Relaxed structures: LaCo3CuC

In LaCo3CuC, every La atom was replaced by Ce or Lu. Each began in the structure of LaCo3CuC, and the atoms and the lattice relaxed within its symmetry.

LaCo3CuC (P6/mmm), relaxed in PBEsol (VASP):
{"group": "P6/mmm", "cell": {"a": 5.06, "c": 6.646}, "sites": [["C", "2d", "1/3", "2/3", 0.5], ["Co", "6i", 0, 0.5, 0.3073], ["Cu", "2c", "1/3", "2/3", 0], ["La", "1a", 0, 0, 0], ["La", "1b", 0, 0, 0.5]]}

LuCo3CuC (P6/mmm), relaxed in PBEsol (VASP):
{"group": "P6/mmm", "cell": {"a": 4.916, "c": 6.59}, "sites": [["C", "2d", "1/3", "2/3", 0.5], ["Co", "6i", 0, 0.5, 0.3044], ["Cu", "2c", "1/3", "2/3", 0], ["Lu", "1a", 0, 0, 0], ["Lu", "1b", 0, 0, 0.5]]}

LuCo3CuC (P6/mmm), held on the lattice of LaCo3CuC, relaxed in r2SCAN (VASP):
{"group": "P6/mmm", "cell": {"a": 5.101, "c": 6.685}, "sites": [["C", "2d", "1/3", "2/3", 0.5], ["Co", "6i", 0, 0.5, 0.3094], ["Cu", "2c", "1/3", "2/3", 0], ["Lu", "1a", 0, 0, 0], ["Lu", "1b", 0, 0, 0.5]]}

LuCo3CuC (P6/mmm), held on the lattice of LaCo3CuC, relaxed in PBEsol (VASP):
{"group": "P6/mmm", "cell": {"a": 5.06, "c": 6.647}, "sites": [["C", "2d", "1/3", "2/3", 0.5], ["Co", "6i", 0, 0.5, 0.3087], ["Cu", "2c", "1/3", "2/3", 0], ["Lu", "1a", 0, 0, 0], ["Lu", "1b", 0, 0, 0.5]]}
